Relaxed surfaces of TiSnO4 (I41md)

Miller indices refer to the conventional cell with roughly a = 6.6 Å, c = 6.2 Å. A slab's termination, or an adsorbate's site, needn't be the most stable one. Unless it was free, the lattice is the bulk crystal's, which may come from another functional.

A (100) slab (32 O, 8 Sn and 8 Ti atoms), relaxed in r2SCAN+rVV10:
48
Lattice="6.1711 0 0 0 6.5986 0 0 0 27.1959" pbc="T T F"
O 1.464 0 7.192
O 4.723 0 7.287
Ti 0.058 0 8.257
Sn 3.075 0 8.416
O 3.033 2.081 8.426
O 3.033 4.518 8.426
O 0.07 2.053 8.504
O 0.07 4.545 8.504
Sn 4.639 3.299 8.757
Ti 1.529 3.299 8.852
O 1.531 0 9.79
O 4.597 0 9.894
O 1.593 3.299 10.636
O 4.558 3.299 10.726
Ti 4.603 0 11.692
Sn 1.552 0 11.789
O 3.148 1.317 11.943
O 6.108 1.277 11.895
O 3.148 5.282 11.943
O 6.108 5.321 11.895
Sn 6.156 3.299 12.017
Ti 3.098 3.299 12.161
O 1.608 3.299 13.24
O 4.567 3.299 13.319
O 1.481 0 13.877
O 4.693 0 13.955
Ti 0.012 0 15.035
Sn 3.071 0 15.179
O 0.063 1.983 15.253
O 3.022 2.022 15.301
O 0.063 4.616 15.253
O 3.022 4.576 15.301
Sn 4.637 3.299 15.407
Ti 1.517 3.299 15.503
O 1.472 0 16.47
O 4.679 0 16.56
O 1.512 3.299 17.302
O 4.617 3.299 17.406
Ti 4.614 0 18.344
Sn 1.553 0 18.439
O 3.155 1.246 18.691
O 3.155 5.352 18.691
O 6.118 1.218 18.77
Sn 6.161 3.299 18.78
O 6.118 5.38 18.77
Ti 3.144 3.299 18.939
O 1.638 3.299 19.909
O 4.549 3.299 20.003

A (110) slab (24 O, 6 Sn and 6 Ti atoms), relaxed in r2SCAN+rVV10:
36
Lattice="5.5939 0 0 -2.1899 5.1474 0 0 0 28.2018" pbc="T T F"
O 4.141 0.858 7.283
O 0.382 3.541 7.252
Ti 0.772 5.001 8.234
Sn -1.041 2.544 8.278
O -1.125 4.474 8.977
O 2.789 1.84 9.137
O 0.129 1.863 9.737
O 1.713 4.325 9.684
Ti 1.82 2.494 10.589
Sn -2.17 5.134 10.566
O 1.694 0.788 11.46
O 3.316 3.293 11.484
O 4.474 0.819 12.027
O 0.516 3.271 12.046
Ti -1.007 2.548 12.925
Sn 0.647 5.12 12.949
O 2.946 1.832 13.799
O -1.04 4.306 13.845
O 0.055 1.732 14.357
O 1.851 4.405 14.403
Sn 1.742 2.546 15.252
Ti -2.102 5.121 15.277
O 1.611 0.697 16.156
O 3.379 3.393 16.175
O 4.411 0.719 16.718
O 0.6 3.362 16.742
Sn -1.075 2.561 17.636
Ti 0.725 5.067 17.613
O 2.808 1.752 18.517
O -0.966 4.436 18.465
O 1.694 4.414 19.065
O -0.03 1.9 19.225
Sn -2.136 5.117 19.924
Ti 1.867 2.427 19.967
O 1.477 0.967 20.95
O 3.046 3.432 20.919
